Relaxed structures from a DFT study of S on As's site at the coherent twin boundary on (111) in BAs (F-43m); a rotation twin

They can include metastable forms, forms that only their symmetry keeps from distorting, and reference structures, such as a clean host or a free molecule. Many lattices were held, and may come from another functional. Learned potentials proposed many of the starting structures, and made any amorphous part.

A periodic cell with the fault and a point defect at one site (143 As, 144 B and 1 S atoms, charge +1), relaxed in r2SCAN:
288
Lattice="10.1538 -5.8623 0 0 11.7246 0 0 0 33.2042" pbc="T T T"
As 8.458 -2.93 2.051
As 3.384 -0.005 2.071
As 6.77 -0.001 2.05
As 10.151 0.001 2.051
As 1.688 2.933 2.071
As 5.081 2.933 2.071
As 8.464 2.932 2.052
As 3.384 5.863 2.051
As 6.771 5.864 2.052
As 10.152 5.861 2.05
As 1.691 8.79 2.052
As 5.077 8.79 2.051
B 6.769 -3.908 2.746
B 10.15 -3.91 2.743
B 5.08 -0.979 2.743
B 8.461 -0.977 2.745
B 6.772 1.952 2.743
B 1.691 4.889 2.743
B 5.077 4.889 2.743
B 8.462 4.885 2.745
B 0 7.816 2.746
B 3.384 7.816 2.745
B 1.689 10.745 2.743
B 3.384 1.954 2.789
As 6.769 -3.909 4.814
As 1.709 -0.975 4.808
As 5.06 -0.975 4.808
As 8.458 -0.976 4.815
As 0.01 1.966 4.808
S 3.384 1.953 4.818
As 6.758 1.966 4.808
As 1.686 4.869 4.808
As 5.082 4.869 4.808
As 8.465 4.887 4.815
As 0 7.816 4.814
As 3.384 7.811 4.815
B 8.472 -4.887 5.514
B 10.15 -1.952 5.513
B 6.765 -1.945 5.514
B 1.726 0.996 5.497
B 5.043 0.996 5.496
B 8.451 0.975 5.514
B 3.384 3.869 5.497
B 6.773 3.91 5.512
B 1.699 6.83 5.514
B 5.07 6.83 5.514
B 0.005 9.78 5.514
B 3.385 9.765 5.512
As 8.463 -4.884 7.58
As 6.767 -1.955 7.58
As 10.152 -1.954 7.581
As 1.708 0.986 7.579
As 5.061 0.985 7.579
As 8.46 0.978 7.58
As 3.385 3.888 7.579
As 6.771 3.909 7.581
As 1.691 6.836 7.58
As 5.078 6.836 7.58
As 0.003 9.77 7.58
As 3.385 9.767 7.581
B 8.461 -2.93 8.272
B 0.003 0.001 8.258
B 3.385 -0.005 8.275
B 6.766 0.001 8.258
B 10.152 -0.001 8.272
B 1.689 2.932 8.275
B 5.08 2.932 8.275
B 8.462 2.932 8.272
B 3.385 5.858 8.258
B 6.771 5.861 8.272
B 1.694 8.791 8.272
B 5.076 8.791 8.272
As 8.461 -2.931 10.365
As 0.005 0.002 10.359
As 3.385 -0.002 10.369
As 6.765 0.002 10.359
As 10.152 -0.001 10.365
As 1.692 2.931 10.369
As 5.078 2.93 10.369
As 8.463 2.932 10.365
As 3.385 5.856 10.359
As 6.771 5.861 10.365
As 1.693 8.791 10.365
As 5.076 8.791 10.365
B 8.464 -4.885 11.056
B 6.767 -1.954 11.056
B 10.153 -1.954 11.06
B 1.693 0.977 11.06
B 5.076 0.976 11.06
B 8.459 0.977 11.056
B 3.385 3.906 11.06
B 6.771 3.908 11.06
B 1.693 6.836 11.056
B 5.077 6.836 11.056
B 0.002 9.771 11.056
B 3.385 9.768 11.06
As 8.463 -4.886 13.127
As 3.385 -1.955 13.13
As 6.769 -1.954 13.127
As 1.693 0.976 13.13
As 5.077 0.976 13.131
As 8.461 0.976 13.127
As 0 3.907 13.13
As 3.385 3.907 13.131
As 6.77 3.908 13.13
As 1.694 6.837 13.127
As 5.076 6.837 13.127
As 0.001 9.771 13.128
B 6.769 -3.909 13.815
B 1.693 -0.978 13.818
B 5.077 -0.978 13.818
B 8.461 -0.978 13.817
B 0 1.953 13.818
B 3.385 1.953 13.819
B 6.769 1.953 13.818
B 1.692 4.884 13.818
B 5.077 4.884 13.818
B 8.462 4.885 13.818
B 0 7.815 13.815
B 3.385 7.815 13.817
As 6.77 -3.909 15.89
As 1.693 -0.978 15.892
As 5.077 -0.978 15.892
As 8.462 -0.978 15.891
As 0 1.953 15.892
As 3.385 1.953 15.892
As 6.77 1.953 15.892
As 1.693 4.885 15.892
As 5.077 4.885 15.892
As 8.462 4.885 15.891
As 0 7.816 15.89
As 3.385 7.815 15.891
B 5.077 -2.932 16.58
B 8.461 -2.932 16.58
B 0 -0.001 16.581
B 3.385 -0.001 16.581
B 6.769 -0.001 16.581
B 1.692 2.93 16.581
B 5.077 2.93 16.581
B 8.462 2.93 16.58
B 0 5.862 16.58
B 3.385 5.862 16.581
B 6.769 5.862 16.58
B 1.692 8.792 16.58
As 5.077 -2.932 18.654
As 8.461 -2.932 18.654
As 0 -0.001 18.655
As 3.385 -0.001 18.655
As 6.769 -0.001 18.655
As 1.692 2.931 18.655
As 5.077 2.931 18.655
As 8.462 2.931 18.654
As 0 5.862 18.654
As 3.385 5.862 18.655
As 6.769 5.862 18.654
As 1.692 8.793 18.654
B 8.461 -4.886 19.345
B 3.384 -1.955 19.344
B 6.769 -1.955 19.344
B 1.692 0.976 19.345
B 5.077 0.976 19.345
B 8.461 0.977 19.344
B 0 3.908 19.344
B 3.385 3.908 19.345
B 6.769 3.908 19.344
B 1.692 6.839 19.344
B 5.077 6.839 19.345
B 0 9.77 19.344
As 8.461 -4.886 21.418
As 3.385 -1.955 21.418
As 6.769 -1.955 21.418
As 1.692 0.977 21.418
As 5.077 0.977 21.418
As 8.462 0.977 21.418
As 0 3.908 21.418
As 3.385 3.908 21.418
As 6.769 3.908 21.418
As 1.692 6.839 21.418
As 5.077 6.839 21.418
As 0 9.77 21.418
B 6.769 -3.909 22.108
B 1.692 -0.978 22.108
B 5.077 -0.978 22.108
B 8.461 -0.978 22.108
B 0 1.954 22.108
B 3.384 1.954 22.108
B 6.769 1.954 22.108
B 1.692 4.885 22.108
B 5.077 4.885 22.108
B 8.461 4.885 22.108
B 0 7.816 22.108
B 3.384 7.816 22.108
As 6.769 -3.908 24.18
As 1.692 -0.977 24.18
As 5.077 -0.977 24.18
As 8.461 -0.977 24.18
As 0 1.954 24.18
As 3.384 1.954 24.18
As 6.769 1.954 24.18
As 1.692 4.885 24.18
As 5.077 4.885 24.18
As 8.461 4.885 24.18
As 0 7.816 24.18
As 3.384 7.816 24.18
B 5.076 -2.931 24.872
B 8.461 -2.931 24.872
B -0.001 0 24.872
B 3.384 0 24.872
B 6.769 0 24.872
B 1.692 2.931 24.872
B 5.077 2.931 24.872
B 8.461 2.931 24.872
B 0 5.862 24.872
B 3.384 5.862 24.872
B 6.769 5.862 24.872
B 1.692 8.793 24.872
As 10.153 -5.863 26.967
As 5.076 -2.931 26.966
As 8.461 -2.931 26.966
As 3.384 0 26.966
As 6.769 0 26.967
As 1.692 2.931 26.966
As 5.076 2.931 26.966
As 8.461 2.931 26.966
As 0 5.862 26.966
As 3.384 5.863 26.967
As 6.768 5.862 26.966
As 1.692 8.794 26.966
B 6.769 -3.908 27.662
B 1.692 -0.977 27.662
B 5.076 -0.977 27.662
B 8.463 -0.978 27.663
B 0 1.954 27.662
B 3.384 1.954 27.661
B 6.769 1.954 27.662
B 1.692 4.885 27.662
B 5.076 4.885 27.662
B 8.46 4.885 27.663
B 0 7.817 27.662
B 3.384 7.818 27.663
As 6.768 -3.908 29.73
As 1.691 -0.976 29.732
As 5.076 -0.976 29.732
As 8.462 -0.978 29.733
As 0 1.954 29.732
As 3.384 1.954 29.73
As 6.768 1.954 29.732
As 1.692 4.885 29.731
As 5.076 4.885 29.732
As 8.459 4.885 29.733
As -0.001 7.817 29.73
As 3.384 7.819 29.733
B 8.461 -4.885 30.422
B 6.769 -1.954 30.422
B 3.384 -1.95 30.426
B 1.693 0.978 30.421
B 5.076 0.978 30.421
B 8.461 0.977 30.421
B 0.003 3.906 30.426
B 3.384 3.908 30.422
B 6.765 3.906 30.426
B 1.692 6.84 30.422
B 5.076 6.84 30.422
B -0.001 9.771 30.422
As 8.46 -4.886 32.493
As 3.384 -1.95 32.502
As 6.769 -1.954 32.493
As 1.691 0.977 32.494
As 5.077 0.977 32.494
As 8.461 0.977 32.493
As 0.002 3.906 32.501
As 3.384 3.909 32.494
As 6.765 3.906 32.501
As 10.153 3.908 32.493
As 1.692 6.84 32.493
As 5.076 6.84 32.493
B 5.077 -2.93 33.186
B 8.461 -2.932 33.186
B -0.001 0 33.184
B 3.384 0.012 33.193
B 6.769 0 33.184
B 1.702 2.925 33.192
B 5.066 2.925 33.193
B 8.461 2.93 33.186
B 0 5.863 33.185
B 3.384 5.863 33.184
B 6.768 5.863 33.186
B 1.691 8.794 33.186

A periodic cell with the fault and a point defect at one site (143 As, 144 B and 1 S atoms, charge +1), relaxed in r2SCAN:
288
Lattice="10.1538 -5.8623 0 0 11.7246 0 0 0 33.2042" pbc="T T T"
As 5.078 -2.931 2.053
As 8.463 -2.931 2.053
As 0.002 0 2.052
As 3.386 0 2.052
As 6.771 0 2.052
As 1.694 2.931 2.052
As 5.078 2.931 2.052
As 8.463 2.931 2.053
As 0.001 5.863 2.053
As 3.386 5.863 2.052
As 6.771 5.863 2.053
As 1.694 8.794 2.052
B 6.771 -3.908 2.744
B 1.694 -0.977 2.743
B 5.079 -0.977 2.743
B 8.463 -0.977 2.743
B 0.002 1.954 2.743
B 3.386 1.954 2.743
B 6.771 1.954 2.743
B 1.694 4.886 2.743
B 5.079 4.886 2.743
B 8.463 4.886 2.743
B 0.002 7.817 2.744
B 3.386 7.817 2.743
As 6.77 -3.908 4.818
As 1.693 -0.977 4.816
As 5.078 -0.977 4.816
As 8.463 -0.977 4.816
As 0.001 1.954 4.816
As 3.386 1.954 4.815
As 6.77 1.954 4.816
As 1.693 4.885 4.816
As 5.078 4.885 4.816
As 8.463 4.885 4.816
As 0.001 7.816 4.818
As 3.386 7.816 4.816
B 8.464 -4.885 5.508
B 3.386 -1.954 5.507
B 6.77 -1.953 5.508
B 1.694 0.977 5.506
B 5.078 0.977 5.506
B 8.462 0.977 5.508
B 0.001 3.908 5.507
B 3.386 3.908 5.506
B 6.77 3.908 5.507
B 1.694 6.839 5.508
B 5.078 6.839 5.508
B 0.001 9.771 5.508
As 8.463 -4.885 7.58
As 3.385 -1.954 7.578
As 6.769 -1.954 7.58
As 1.693 0.977 7.578
As 5.077 0.977 7.578
As 8.461 0.977 7.58
As 0 3.908 7.578
As 3.385 3.907 7.578
As 6.77 3.908 7.578
As 1.693 6.838 7.58
As 5.077 6.838 7.58
As 0.001 9.771 7.58
B 5.077 -2.932 8.27
B 8.462 -2.931 8.27
B 0.004 0.002 8.274
B 3.385 0.001 8.271
B 6.766 0.002 8.274
B 1.694 2.93 8.271
B 5.077 2.931 8.271
B 8.462 2.932 8.27
B 0 5.862 8.27
B 3.385 5.858 8.274
B 6.77 5.862 8.27
B 1.693 8.793 8.27
As 8.461 -2.931 10.363
As 0.004 0.002 10.372
As 3.384 -0.001 10.365
As 6.765 0.001 10.372
As 1.692 2.931 10.365
As 5.077 2.931 10.365
As 8.462 2.931 10.363
As -0.001 5.862 10.363
As 3.384 5.858 10.372
As 6.77 5.862 10.363
As 1.693 8.792 10.363
As 5.076 8.792 10.363
B 8.462 -4.885 11.061
B 6.768 -1.955 11.061
B 1.702 0.982 11.069
B 5.066 0.982 11.069
B 8.461 0.977 11.061
B -0.001 3.908 11.06
B 3.384 3.896 11.069
B 6.769 3.908 11.06
B 1.691 6.838 11.061
B 5.077 6.838 11.061
B 0.001 9.77 11.061
B 3.384 9.769 11.06
As 6.771 -1.956 13.127
As 10.152 -1.954 13.127
As 1.687 0.974 13.147
As 5.081 0.974 13.147
As 8.463 0.975 13.127
As 3.384 3.913 13.147
As 6.769 3.908 13.127
As 10.151 3.906 13.127
As 1.691 6.841 13.127
As 5.076 6.841 13.127
As 8.458 6.837 13.127
As 3.384 9.769 13.127
B 10.149 -3.908 13.819
B 5.076 -0.982 13.819
B 8.461 -0.978 13.821
B 6.772 1.955 13.819
B 1.688 4.887 13.819
B 5.079 4.887 13.819
B 8.46 4.884 13.821
B -0.001 7.816 13.821
B 3.384 7.816 13.821
B 6.768 7.816 13.821
B 1.691 10.743 13.819
B 3.383 1.953 13.864
As 1.685 -0.962 15.884
As 5.082 -0.962 15.884
As 8.464 -0.98 15.89
As 0.01 1.94 15.884
As 6.757 1.94 15.884
S 3.384 1.953 15.892
As 10.152 1.953 15.89
As 1.708 4.882 15.884
As 5.059 4.882 15.884
As 8.457 4.882 15.891
As 3.383 7.82 15.89
As 6.768 7.816 15.89
B 5.069 -2.923 16.589
B 8.471 -2.931 16.589
B 3.384 0.038 16.571
B 6.772 -0.003 16.588
B 1.725 2.911 16.572
B 5.041 2.911 16.571
B 8.449 2.931 16.589
B 0.003 5.852 16.589
B 3.383 5.866 16.588
B 6.763 5.852 16.589
B 10.148 5.859 16.588
B 1.697 8.802 16.589
As 5.077 -2.93 18.657
As 8.462 -2.934 18.657
As 3.383 0.018 18.656
As 6.771 -0.002 18.659
As 1.707 2.921 18.656
As 5.059 2.921 18.656
As 8.459 2.928 18.657
As 0.002 5.861 18.657
As 3.384 5.864 18.659
As 6.766 5.861 18.657
As 10.151 5.86 18.659
As 1.69 8.795 18.657
B 3.383 -1.952 19.334
B 6.769 -1.955 19.348
B 8.461 0.975 19.348
B 0.002 3.906 19.334
B 6.765 3.906 19.334
B 10.151 3.907 19.348
B 1.692 6.84 19.348
B 5.075 6.84 19.348
B 8.46 6.837 19.348
B 1.688 0.974 19.352
B 5.079 0.974 19.352
B 3.383 3.911 19.352
As 6.77 -1.955 21.42
As 3.384 -1.948 21.414
As 1.691 0.976 21.424
As 5.077 0.976 21.424
As 8.462 0.976 21.42
As 0.005 3.904 21.414
As 3.384 3.908 21.425
As 6.763 3.904 21.414
As 10.152 3.907 21.42
As 1.692 6.84 21.42
As 5.076 6.84 21.42
As 8.46 6.838 21.42
B 6.768 -3.909 22.11
B 10.152 -3.91 22.109
B 5.077 -0.978 22.109
B 8.464 -0.979 22.105
B 3.384 1.953 22.112
B 6.769 1.953 22.109
B 1.692 4.886 22.109
B 5.076 4.886 22.109
B 8.458 4.883 22.105
B -0.001 7.816 22.11
B 3.384 7.819 22.105
B 1.69 10.747 22.109
As 6.769 -3.909 24.182
As 1.692 -0.977 24.181
As 5.077 -0.978 24.182
As 8.464 -0.979 24.179
As 0 1.954 24.181
As 3.385 1.954 24.183
As 6.769 1.954 24.182
As 1.692 4.885 24.181
As 5.077 4.885 24.181
As 8.459 4.884 24.179
As 0 7.816 24.182
As 3.385 7.819 24.179
B 5.077 -2.931 24.872
B 8.462 -2.932 24.872
B 3.384 -0.001 24.872
B 6.77 -0.001 24.869
B 1.692 2.931 24.872
B 5.077 2.931 24.872
B 8.461 2.93 24.872
B 0 5.862 24.872
B 3.384 5.863 24.87
B 6.769 5.862 24.872
B 10.153 5.861 24.87
B 1.692 8.793 24.871
As 5.078 -2.931 26.966
As 8.462 -2.931 26.966
As 0 0 26.965
As 3.385 0 26.967
As 6.77 -0.001 26.965
As 1.693 2.931 26.966
As 5.078 2.931 26.967
As 8.462 2.931 26.966
As 0.001 5.862 26.966
As 3.385 5.863 26.965
As 6.77 5.862 26.966
As 1.693 8.793 26.966
B 6.77 -3.908 27.66
B 1.693 -0.977 27.66
B 5.078 -0.977 27.66
B 8.462 -0.977 27.66
B 0.001 1.954 27.66
B 3.385 1.954 27.661
B 6.77 1.954 27.66
B 1.693 4.885 27.66
B 5.078 4.885 27.66
B 8.462 4.885 27.66
B 0.001 7.816 27.66
B 3.386 7.816 27.66
As 6.77 -3.908 29.731
As 1.693 -0.977 29.73
As 5.078 -0.977 29.73
As 8.463 -0.977 29.73
As 0.001 1.954 29.73
As 3.386 1.954 29.731
As 6.77 1.954 29.73
As 1.694 4.885 29.73
As 5.078 4.885 29.73
As 8.463 4.885 29.73
As 0.001 7.816 29.73
As 3.386 7.816 29.73
B 8.463 -4.885 30.42
B 3.386 -1.954 30.42
B 6.771 -1.954 30.42
B 1.694 0.977 30.42
B 5.078 0.977 30.42
B 8.463 0.977 30.42
B 0.001 3.908 30.42
B 3.386 3.908 30.42
B 6.771 3.908 30.42
B 1.694 6.84 30.42
B 5.078 6.84 30.42
B 0.001 9.771 30.42
As 8.463 -4.885 32.493
As 3.386 -1.954 32.493
As 6.771 -1.954 32.493
As 1.694 0.977 32.493
As 5.078 0.977 32.493
As 8.463 0.977 32.493
As 0.001 3.908 32.493
As 3.386 3.908 32.493
As 6.771 3.908 32.493
As 1.694 6.84 32.493
As 5.078 6.84 32.493
As 0.001 9.771 32.493
B 5.079 -2.931 33.183
B 8.463 -2.931 33.183
B 0.002 0 33.183
B 3.386 0 33.183
B 6.771 0 33.183
B 1.694 2.932 33.183
B 5.079 2.931 33.183
B 8.463 2.931 33.183
B 0.002 5.863 33.183
B 3.386 5.863 33.183
B 6.771 5.863 33.183
B 1.694 8.794 33.183

A periodic cell with the fault and a point defect at one site (143 As, 144 B and 1 S atoms, charge +1), relaxed in r2SCAN:
288
Lattice="10.1538 -5.8623 0 0 11.7246 0 0 0 33.2042" pbc="T T T"
B 0.002 0 0.026
As 8.457 -2.947 2.045
As 3.375 0.012 2.045
As 1.699 2.916 2.045
As 8.479 2.934 2.045
As 6.781 5.875 2.045
As 1.677 8.796 2.045
As 5.074 -2.929 2.052
S 0.001 0 2.055
As 6.77 0 2.051
As 5.082 2.933 2.051
As 0.001 5.857 2.052
As 3.386 5.862 2.051
B 1.659 -0.958 2.734
B 0.002 1.915 2.733
B 8.497 4.905 2.734
B 6.766 -3.906 2.75
B 5.067 -0.978 2.751
B 8.468 -0.986 2.751
B 3.39 1.957 2.75
B 6.775 1.964 2.751
B 1.687 4.876 2.751
B 5.089 4.884 2.751
B 0.001 7.811 2.75
B 3.381 7.826 2.751
As 6.767 -3.907 4.821
As 1.677 -0.967 4.818
As 5.076 -0.975 4.819
As 8.46 -0.979 4.819
As 0 1.936 4.818
As 3.388 1.956 4.82
As 6.772 1.955 4.819
As 1.694 4.883 4.819
As 5.078 4.888 4.819
As 8.479 4.895 4.818
As 0 7.814 4.821
As 3.383 7.817 4.819
B 8.459 -4.883 5.513
B 3.382 -1.952 5.496
B 6.768 -1.954 5.51
B 1.696 0.98 5.513
B 5.079 0.979 5.51
B 8.463 0.976 5.51
B 0 3.905 5.496
B 3.387 3.909 5.51
B 6.773 3.911 5.496
B 1.693 6.838 5.51
B 5.077 6.841 5.51
B 0.001 9.767 5.513
As 8.461 -4.885 7.584
As 3.379 -1.95 7.574
As 6.768 -1.953 7.581
As 1.692 0.978 7.584
As 5.078 0.978 7.58
As 8.462 0.976 7.58
As 0 3.902 7.575
As 3.386 3.909 7.58
As 6.775 3.912 7.574
As 1.692 6.839 7.58
As 5.076 6.841 7.581
As 0 9.771 7.584
B 5.074 -2.929 8.266
B 8.46 -2.931 8.27
B 0 0.001 8.272
B 3.385 0.002 8.27
B 6.769 0.001 8.271
B 1.693 2.932 8.27
B 5.08 2.933 8.266
B 8.462 2.931 8.27
B 0 5.86 8.266
B 3.385 5.863 8.271
B 6.769 5.864 8.27
B 1.692 8.793 8.27
As 5.075 -2.929 10.362
As 8.461 -2.93 10.365
As -0.001 0.001 10.366
As 3.384 0.001 10.365
As 6.769 0.001 10.365
As 1.692 2.932 10.365
As 5.078 2.933 10.362
As 8.461 2.932 10.365
As 0 5.861 10.363
As 3.384 5.863 10.365
As 6.769 5.863 10.365
As 1.692 8.795 10.365
B 8.461 -4.885 11.059
B 3.384 -1.953 11.059
B 6.768 -1.954 11.057
B 1.692 0.978 11.059
B 5.077 0.978 11.057
B 8.461 0.977 11.058
B 0 3.909 11.058
B 3.385 3.909 11.057
B 6.769 3.909 11.059
B 1.691 6.84 11.058
B 5.076 6.841 11.057
B -0.001 9.771 11.059
As 8.461 -4.884 13.129
As 3.384 -1.953 13.129
As 6.768 -1.953 13.128
As 1.692 0.978 13.129
As 5.076 0.978 13.128
As 8.461 0.978 13.128
As -0.001 3.909 13.129
As 3.384 3.909 13.128
As 6.769 3.909 13.129
As 1.691 6.84 13.128
As 5.076 6.841 13.128
As -0.001 9.771 13.129
B 6.768 -3.907 13.818
B 1.691 -0.976 13.818
B 5.076 -0.976 13.817
B 8.461 -0.976 13.817
B -0.001 1.955 13.818
B 3.384 1.955 13.818
B 6.768 1.955 13.818
B 1.692 4.886 13.817
B 5.076 4.886 13.817
B 8.461 4.886 13.818
B -0.001 7.817 13.818
B 3.384 7.817 13.818
As 6.769 -3.907 15.891
As 1.692 -0.976 15.891
As 5.076 -0.976 15.891
As 8.461 -0.976 15.891
As 0 1.955 15.891
As 3.384 1.955 15.891
As 6.769 1.955 15.891
As 1.692 4.886 15.891
As 5.077 4.886 15.891
As 8.461 4.886 15.891
As -0.001 7.817 15.891
As 3.384 7.817 15.891
B 5.076 -2.93 16.581
B 8.461 -2.93 16.581
B -0.001 0.001 16.581
B 3.384 0.001 16.581
B 6.769 0.001 16.581
B 1.692 2.932 16.581
B 5.076 2.932 16.581
B 8.461 2.932 16.581
B -0.001 5.863 16.581
B 3.384 5.863 16.581
B 6.769 5.863 16.581
B 1.692 8.794 16.581
As 5.076 -2.931 18.655
As 8.461 -2.931 18.654
As 0 0.001 18.654
As 3.384 0.001 18.654
As 6.769 0 18.655
As 1.692 2.932 18.654
As 5.077 2.932 18.654
As 8.461 2.932 18.655
As 0 5.863 18.654
As 3.384 5.863 18.655
As 6.769 5.863 18.654
As 1.692 8.794 18.654
B 8.461 -4.885 19.344
B 3.384 -1.954 19.345
B 6.769 -1.954 19.345
B 1.692 0.978 19.345
B 5.076 0.978 19.345
B 8.461 0.977 19.345
B -0.001 3.909 19.345
B 3.384 3.909 19.345
B 6.769 3.909 19.344
B 1.692 6.84 19.345
B 5.076 6.84 19.345
B 0 9.771 19.344
As 8.462 -4.885 21.418
As 3.385 -1.954 21.418
As 6.769 -1.954 21.418
As 1.692 0.977 21.418
As 5.077 0.977 21.418
As 8.462 0.977 21.418
As 0 3.909 21.418
As 3.385 3.909 21.418
As 6.769 3.909 21.418
As 1.692 6.84 21.418
As 5.077 6.84 21.418
As 0 9.771 21.418
B 6.769 -3.908 22.108
B 1.692 -0.977 22.108
B 5.077 -0.977 22.109
B 8.462 -0.977 22.109
B 0 1.954 22.108
B 3.385 1.954 22.108
B 6.769 1.955 22.109
B 1.692 4.885 22.109
B 5.077 4.885 22.109
B 8.462 4.886 22.108
B 0 7.817 22.108
B 3.385 7.817 22.109
As 6.77 -3.908 24.18
As 1.693 -0.977 24.18
As 5.078 -0.977 24.181
As 8.463 -0.977 24.181
As 0.001 1.954 24.18
As 3.385 1.954 24.18
As 6.77 1.954 24.181
As 1.693 4.886 24.181
As 5.078 4.885 24.181
As 8.462 4.886 24.18
As 0.001 7.817 24.18
As 3.386 7.817 24.181
B 5.079 -2.932 24.873
B 8.462 -2.931 24.873
B 0.001 0 24.871
B 3.385 0 24.872
B 6.77 0 24.872
B 1.693 2.931 24.873
B 5.076 2.93 24.873
B 8.462 2.932 24.872
B 0.001 5.864 24.873
B 3.385 5.862 24.872
B 6.77 5.862 24.872
B 1.693 8.794 24.872
As 5.08 -2.933 26.969
As 8.463 -2.932 26.967
As 0.001 -0.001 26.965
As 3.385 -0.001 26.967
As 6.77 0 26.966
As 1.693 2.931 26.967
As 5.076 2.93 26.968
As 8.462 2.931 26.967
As 0.001 5.864 26.968
As 3.386 5.862 26.966
As 6.771 5.861 26.967
As 1.694 8.794 26.967
B 6.774 -3.911 27.666
B 1.693 -0.977 27.663
B 5.078 -0.978 27.662
B 8.463 -0.977 27.662
B 0.001 1.953 27.663
B 3.382 1.952 27.667
B 6.77 1.954 27.662
B 1.693 4.886 27.662
B 5.078 4.885 27.662
B 8.464 4.885 27.663
B 0.001 7.82 27.666
B 3.386 7.816 27.662
As 6.774 -3.911 29.738
As 1.694 -0.978 29.732
As 5.079 -0.978 29.73
As 8.463 -0.977 29.73
As 0.002 1.954 29.732
As 3.383 1.952 29.739
As 6.77 1.953 29.73
As 1.693 4.886 29.73
As 5.077 4.884 29.73
As 8.462 4.884 29.732
As 0.001 7.82 29.738
As 3.387 7.816 29.73
B 8.473 -4.892 30.43
B 3.387 -1.955 30.421
B 6.772 -1.954 30.422
B 1.684 0.97 30.43
B 5.078 0.975 30.422
B 8.462 0.978 30.422
B 0.002 3.908 30.421
B 3.385 3.908 30.422
B 6.77 3.908 30.421
B 1.694 6.84 30.422
B 5.079 6.838 30.423
B 0.001 9.782 30.43
As 8.458 -4.883 32.512
As 3.387 -1.955 32.491
As 6.768 -1.953 32.492
As 1.698 0.979 32.512
As 5.081 0.978 32.492
As 8.463 0.974 32.492
As 0.001 3.909 32.491
As 3.388 3.91 32.492
As 6.769 3.907 32.491
As 1.694 6.836 32.492
As 5.076 6.84 32.492
As 0.001 9.765 32.512
B 5.078 -2.931 33.186
B 8.463 -2.928 33.184
B 3.39 -0.002 33.184
B 6.771 0 33.186
B 1.694 2.935 33.184
B 5.078 2.931 33.185
B 8.459 2.929 33.184
B 0.002 5.862 33.186
B 3.386 5.862 33.186
B 6.768 5.86 33.184
B 1.697 8.791 33.184
